Relaxed structures: Ti5In2N3

In Ti5In2N3, one In atom in 8 was replaced by Zn, Ga or Bi. All runs used one cell of 40 atoms, in which the atoms and the lattice relaxed.

Ti5In2N3 (R-3m), relaxed in N12 (VASP):
{"group": "R-3m", "cell": {"a": 3.046, "c": 48.685}, "sites": [["In", "6c", 0, 0, 0.0952], ["N", "3b", 0, 0, 0.5], ["N", "6c", 0, 0, 0.3585], ["Ti", "3a", 0, 0, 0], ["Ti", "6c", 0, 0, 0.189], ["Ti", "6c", 0, 0, 0.2872]]}

Ti5In2N3 (R-3m), relaxed in r2SCAN+D3(BJ) (our DFT code):
{"group": "R-3m", "cell": {"a": 3.042, "c": 49.067}, "sites": [["In", "6c", 0, 0, 0.0953], ["N", "3b", 0, 0, 0.5], ["N", "6c", 0, 0, 0.3585], ["Ti", "3a", 0, 0, 0], ["Ti", "6c", 0, 0, 0.1896], ["Ti", "6c", 0, 0, 0.2864]]}

Zn substituting for In in Ti5In2N3 (R-3m), 1 in 8, relaxed in r2SCAN (our DFT code):
{"group": "R3m", "cell": {"a": 6.106, "c": 49.09}, "sites": [["In", "3a", 0, 0, 0.0955], ["In", "9b", 0.0008, 0.5004, 0.9047], ["In", "9b", 0.1667, 0.3333, 0.4288], ["N", "3a", 0, 0, 0.3582], ["N", "3a", 0, 0, 0.5009], ["N", "3a", 0, 0, 0.6407], ["N", "9b", 0.1667, 0.3334, 0.9744], ["N", "9b", 0.1667, 0.3334, 0.8338], ["N", "9b", 0.1668, 0.3335, 0.6917], ["Ti", "3a", 0, 0, 0.1896], ["Ti", "3a", 0, 0, 0.2863], ["Ti", "3a", 0, 0, 0.7132], ["Ti", "3a", 0, 0, 0.811], ["Ti", "3a", 0, 0, 0.9995], ["Ti", "9b", 0.1667, 0.3334, 0.0467], ["Ti", "9b", 0.1668, 0.3336, 0.3331], ["Ti", "9b", 0.1671, 0.3343, 0.1444], ["Ti", "9b", 0.1679, 0.3357, 0.6193], ["Ti", "9b", 0.1684, 0.3367, 0.5233], ["Zn", "3a", 0, 0, 0.9048]]}

Zn substituting for In in Ti5In2N3 (R-3m), 1 in 8, relaxed in PBEsol (our DFT code):
{"group": "R3m", "cell": {"a": 6.073, "c": 48.634}, "sites": [["In", "3a", 0, 0, 0.4045], ["In", "9b", 0.1667, 0.3333, 0.7379], ["In", "9b", 0.1671, 0.3342, 0.9286], ["N", "3a", 0, 0, 0.1417], ["N", "3a", 0, 0, 0.8594], ["N", "3a", 0, 0, 0.9991], ["N", "9b", 0, 0.5, 0.9996], ["N", "9b", 0.0002, 0.5001, 0.1416], ["N", "9b", 0.1667, 0.3334, 0.1923], ["Ti", "3a", 0, 0, 0.2135], ["Ti", "3a", 0, 0, 0.3105], ["Ti", "3a", 0, 0, 0.5004], ["Ti", "3a", 0, 0, 0.6889], ["Ti", "3a", 0, 0, 0.7869], ["Ti", "9b", 0.0001, 0.5001, 0.7868], ["Ti", "9b", 0.0003, 0.5002, 0.5003], ["Ti", "9b", 0.0009, 0.5004, 0.6889], ["Ti", "9b", 0.0022, 0.5011, 0.2138], ["Ti", "9b", 0.003, 0.5015, 0.3101], ["Zn", "3a", 0, 0, 0.5952]]}

Zn substituting for In in Ti5In2N3 (R-3m), 1 in 8, relaxed in N12 (VASP):
{"group": "R3m", "cell": {"a": 6.077, "c": 48.518}, "sites": [["In", "3a", 0, 0, 0.0954], ["In", "9b", 0.0004, 0.5002, 0.9048], ["In", "9b", 0.1667, 0.3333, 0.4287], ["N", "3a", 0, 0, 0.3582], ["N", "3a", 0, 0, 0.5009], ["N", "3a", 0, 0, 0.6407], ["N", "9b", 0, 0.5, 0.5004], ["N", "9b", 0.1668, 0.3335, 0.9744], ["N", "9b", 0.1668, 0.3335, 0.6916], ["Ti", "3a", 0, 0, 0.1893], ["Ti", "3a", 0, 0, 0.2868], ["Ti", "3a", 0, 0, 0.7127], ["Ti", "3a", 0, 0, 0.8114], ["Ti", "3a", 0, 0, 0.9996], ["Ti", "9b", 0.1667, 0.3335, 0.0461], ["Ti", "9b", 0.1668, 0.3336, 0.3331], ["Ti", "9b", 0.1671, 0.3342, 0.1448], ["Ti", "9b", 0.1679, 0.3358, 0.62], ["Ti", "9b", 0.168, 0.3361, 0.5229], ["Zn", "3a", 0, 0, 0.9047]]}

Zn substituting for In in Ti5In2N3 (R-3m), 1 in 8, relaxed in r2SCAN+D3(BJ) (our DFT code):
{"group": "R3m", "cell": {"a": 6.07, "c": 48.859}, "sites": [["In", "3a", 0, 0, 0.4045], ["In", "9b", 0, 0.5, 0.4046], ["In", "9b", 0.1671, 0.3342, 0.9287], ["N", "3a", 0, 0, 0.1418], ["N", "3a", 0, 0, 0.8594], ["N", "3a", 0, 0, 0.999], ["N", "9b", 0.0001, 0.5, 0.9995], ["N", "9b", 0.0002, 0.5001, 0.1416], ["N", "9b", 0.1667, 0.3333, 0.1923], ["Ti", "3a", 0, 0, 0.2139], ["Ti", "3a", 0, 0, 0.3103], ["Ti", "3a", 0, 0, 0.5005], ["Ti", "3a", 0, 0, 0.6892], ["Ti", "3a", 0, 0, 0.7866], ["Ti", "9b", 0.0001, 0.5001, 0.7865], ["Ti", "9b", 0.0003, 0.5001, 0.5003], ["Ti", "9b", 0.001, 0.5005, 0.6891], ["Ti", "9b", 0.0024, 0.5012, 0.2142], ["Ti", "9b", 0.0034, 0.5017, 0.3098], ["Zn", "3a", 0, 0, 0.5952]]}

Ga substituting for In in Ti5In2N3 (R-3m), 1 in 8, relaxed in r2SCAN (our DFT code):
{"group": "R3m", "cell": {"a": 6.102, "c": 49.087}, "sites": [["Ga", "3a", 0, 0, 0.9048], ["In", "3a", 0, 0, 0.0955], ["In", "9b", 0.0001, 0.5001, 0.0955], ["In", "9b", 0.0013, 0.5006, 0.9047], ["N", "3a", 0, 0, 0.3583], ["N", "3a", 0, 0, 0.5008], ["N", "3a", 0, 0, 0.6408], ["N", "9b", 0.0002, 0.5001, 0.3582], ["N", "9b", 0.0007, 0.5003, 0.5006], ["N", "9b", 0.0008, 0.5004, 0.641], ["Ti", "3a", 0, 0, 0.1898], ["Ti", "3a", 0, 0, 0.2863], ["Ti", "3a", 0, 0, 0.7133], ["Ti", "3a", 0, 0, 0.811], ["Ti", "3a", 0, 0, 0.9996], ["Ti", "9b", 0, 0.5, 0.7133], ["Ti", "9b", 0.1671, 0.3342, 0.1444], ["Ti", "9b", 0.1671, 0.3342, 0.3329], ["Ti", "9b", 0.1677, 0.3353, 0.6189], ["Ti", "9b", 0.1679, 0.3359, 0.5238]]}

Ga substituting for In in Ti5In2N3 (R-3m), 1 in 8, relaxed in PBEsol (our DFT code):
{"group": "R3m", "cell": {"a": 6.068, "c": 48.643}, "sites": [["Ga", "3a", 0, 0, 0.0951], ["In", "3a", 0, 0, 0.9045], ["In", "9b", 0.1667, 0.3335, 0.2379], ["In", "9b", 0.1672, 0.3344, 0.4286], ["N", "3a", 0, 0, 0.3592], ["N", "3a", 0, 0, 0.4992], ["N", "3a", 0, 0, 0.6417], ["N", "9b", 0.1667, 0.3335, 0.975], ["N", "9b", 0.167, 0.334, 0.8328], ["N", "9b", 0.167, 0.3341, 0.6924], ["Ti", "3a", 0, 0, 0.0004], ["Ti", "3a", 0, 0, 0.189], ["Ti", "3a", 0, 0, 0.2868], ["Ti", "3a", 0, 0, 0.7136], ["Ti", "3a", 0, 0, 0.8103], ["Ti", "9b", 0, 0.5, 0.2868], ["Ti", "9b", 0.0008, 0.5004, 0.0004], ["Ti", "9b", 0.0008, 0.5004, 0.1888], ["Ti", "9b", 0.002, 0.501, 0.7142], ["Ti", "9b", 0.0025, 0.5013, 0.8097]]}

Ga substituting for In in Ti5In2N3 (R-3m), 1 in 8, relaxed in N12 (VASP):
{"group": "R3m", "cell": {"a": 6.071, "c": 48.496}, "sites": [["Ga", "3a", 0, 0, 0.0951], ["In", "3a", 0, 0, 0.9045], ["In", "9b", 0.1667, 0.3335, 0.238], ["In", "9b", 0.1672, 0.3344, 0.4285], ["N", "3a", 0, 0, 0.3593], ["N", "3a", 0, 0, 0.4991], ["N", "3a", 0, 0, 0.6418], ["N", "9b", 0.1668, 0.3335, 0.9752], ["N", "9b", 0.167, 0.3339, 0.8327], ["N", "9b", 0.1671, 0.3342, 0.6924], ["Ti", "3a", 0, 0, 0.0004], ["Ti", "3a", 0, 0, 0.1886], ["Ti", "3a", 0, 0, 0.2873], ["Ti", "3a", 0, 0, 0.7132], ["Ti", "3a", 0, 0, 0.8104], ["Ti", "9b", 0.0009, 0.5005, 0.0005], ["Ti", "9b", 0.001, 0.5005, 0.1885], ["Ti", "9b", 0.0022, 0.5011, 0.7139], ["Ti", "9b", 0.0026, 0.5013, 0.8099], ["Ti", "9b", 0.1667, 0.3333, 0.6206]]}

Ga substituting for In in Ti5In2N3 (R-3m), 1 in 8, relaxed in r2SCAN+D3(BJ) (our DFT code):
{"group": "R3m", "cell": {"a": 6.068, "c": 48.841}, "sites": [["Ga", "3a", 0, 0, 0.5952], ["In", "3a", 0, 0, 0.4044], ["In", "9b", 0.1667, 0.3335, 0.7378], ["In", "9b", 0.1673, 0.3347, 0.9287], ["N", "3a", 0, 0, 0.1417], ["N", "3a", 0, 0, 0.8592], ["N", "3a", 0, 0, 0.9992], ["N", "9b", 0.1667, 0.3335, 0.4751], ["N", "9b", 0.167, 0.334, 0.3327], ["N", "9b", 0.1671, 0.3342, 0.1924], ["Ti", "3a", 0, 0, 0.2139], ["Ti", "3a", 0, 0, 0.3101], ["Ti", "3a", 0, 0, 0.5004], ["Ti", "3a", 0, 0, 0.6892], ["Ti", "3a", 0, 0, 0.7865], ["Ti", "9b", 0, 0.5, 0.7865], ["Ti", "9b", 0.0009, 0.5004, 0.689], ["Ti", "9b", 0.0009, 0.5004, 0.5005], ["Ti", "9b", 0.0021, 0.501, 0.2146], ["Ti", "9b", 0.0026, 0.5013, 0.3094]]}

Bi substituting for In in Ti5In2N3 (R-3m), 1 in 8, relaxed in r2SCAN (our DFT code):
{"group": "R3m", "cell": {"a": 6.134, "c": 49.293}, "sites": [["Bi", "3a", 0, 0, 0.0954], ["In", "3a", 0, 0, 0.9046], ["In", "9b", 0.1667, 0.3335, 0.238], ["In", "9b", 0.1674, 0.3348, 0.4286], ["N", "3a", 0, 0, 0.3582], ["N", "3a", 0, 0, 0.5002], ["N", "3a", 0, 0, 0.6414], ["N", "9b", 0.1669, 0.3337, 0.9749], ["N", "9b", 0.167, 0.334, 0.8335], ["N", "9b", 0.1671, 0.3342, 0.6917], ["Ti", "3a", 0, 0, 0.1895], ["Ti", "3a", 0, 0, 0.2867], ["Ti", "3a", 0, 0, 0.7135], ["Ti", "3a", 0, 0, 0.8104], ["Ti", "3a", 0, 0, 0.9997], ["Ti", "9b", 0, 0.5, 0.0001], ["Ti", "9b", 0.1668, 0.3335, 0.62], ["Ti", "9b", 0.1668, 0.3337, 0.5227], ["Ti", "9b", 0.1672, 0.3345, 0.0469], ["Ti", "9b", 0.1676, 0.3352, 0.1438]]}

Bi substituting for In in Ti5In2N3 (R-3m), 1 in 8, relaxed in PBEsol (our DFT code):
{"group": "R3m", "cell": {"a": 6.1, "c": 48.831}, "sites": [["Bi", "3a", 0, 0, 0.4046], ["In", "3a", 0, 0, 0.5953], ["In", "9b", 0.0001, 0.5001, 0.5953], ["In", "9b", 0.0013, 0.5006, 0.4048], ["N", "3a", 0, 0, 0.1417], ["N", "3a", 0, 0, 0.8586], ["N", "3a", 0, 0, 0.9998], ["N", "9b", 0.0004, 0.5002, 0.8585], ["N", "9b", 0.0006, 0.5003, 0.9999], ["N", "9b", 0.0007, 0.5004, 0.1416], ["Ti", "3a", 0, 0, 0.2132], ["Ti", "3a", 0, 0, 0.3106], ["Ti", "3a", 0, 0, 0.5002], ["Ti", "3a", 0, 0, 0.6895], ["Ti", "3a", 0, 0, 0.7867], ["Ti", "9b", 0.0001, 0.5001, 0.4999], ["Ti", "9b", 0.0002, 0.5001, 0.2132], ["Ti", "9b", 0.0004, 0.5002, 0.3107], ["Ti", "9b", 0.001, 0.5005, 0.7867], ["Ti", "9b", 0.0017, 0.5008, 0.6895]]}

Bi substituting for In in Ti5In2N3 (R-3m), 1 in 8, relaxed in N12 (VASP):
{"group": "R3m", "cell": {"a": 6.106, "c": 48.681}, "sites": [["Bi", "3a", 0, 0, 0.5953], ["In", "3a", 0, 0, 0.4048], ["In", "9b", 0.1667, 0.3335, 0.7382], ["In", "9b", 0.1674, 0.3349, 0.9284], ["N", "3a", 0, 0, 0.0002], ["N", "3a", 0, 0, 0.1414], ["N", "3a", 0, 0, 0.8583], ["N", "9b", 0.1669, 0.3338, 0.4749], ["N", "9b", 0.167, 0.3339, 0.3335], ["N", "9b", 0.1671, 0.3342, 0.1917], ["Ti", "3a", 0, 0, 0.2128], ["Ti", "3a", 0, 0, 0.3107], ["Ti", "3a", 0, 0, 0.4998], ["Ti", "3a", 0, 0, 0.6892], ["Ti", "3a", 0, 0, 0.7873], ["Ti", "9b", 0.1667, 0.3334, 0.8335], ["Ti", "9b", 0.1668, 0.3337, 0.1206], ["Ti", "9b", 0.1668, 0.3337, 0.0224], ["Ti", "9b", 0.1671, 0.3342, 0.5462], ["Ti", "9b", 0.1674, 0.3349, 0.644]]}

Bi substituting for In in Ti5In2N3 (R-3m), 1 in 8, relaxed in r2SCAN+D3(BJ) (our DFT code):
{"group": "R3m", "cell": {"a": 6.099, "c": 49.053}, "sites": [["Bi", "3a", 0, 0, 0.4046], ["In", "3a", 0, 0, 0.5954], ["In", "9b", 0.0001, 0.5001, 0.5954], ["In", "9b", 0.0014, 0.5007, 0.4047], ["N", "3a", 0, 0, 0.1418], ["N", "3a", 0, 0, 0.8586], ["N", "3a", 0, 0, 0.9998], ["N", "9b", 0.0004, 0.5002, 0.8584], ["N", "9b", 0.0007, 0.5004, 0.9999], ["N", "9b", 0.0009, 0.5004, 0.1416], ["Ti", "3a", 0, 0, 0.2136], ["Ti", "3a", 0, 0, 0.3104], ["Ti", "3a", 0, 0, 0.5003], ["Ti", "3a", 0, 0, 0.6897], ["Ti", "3a", 0, 0, 0.7863], ["Ti", "9b", 0, 0.5, 0.4999], ["Ti", "9b", 0.0002, 0.5001, 0.2136], ["Ti", "9b", 0.0003, 0.5001, 0.3105], ["Ti", "9b", 0.0011, 0.5005, 0.7862], ["Ti", "9b", 0.0018, 0.5009, 0.6897]]}
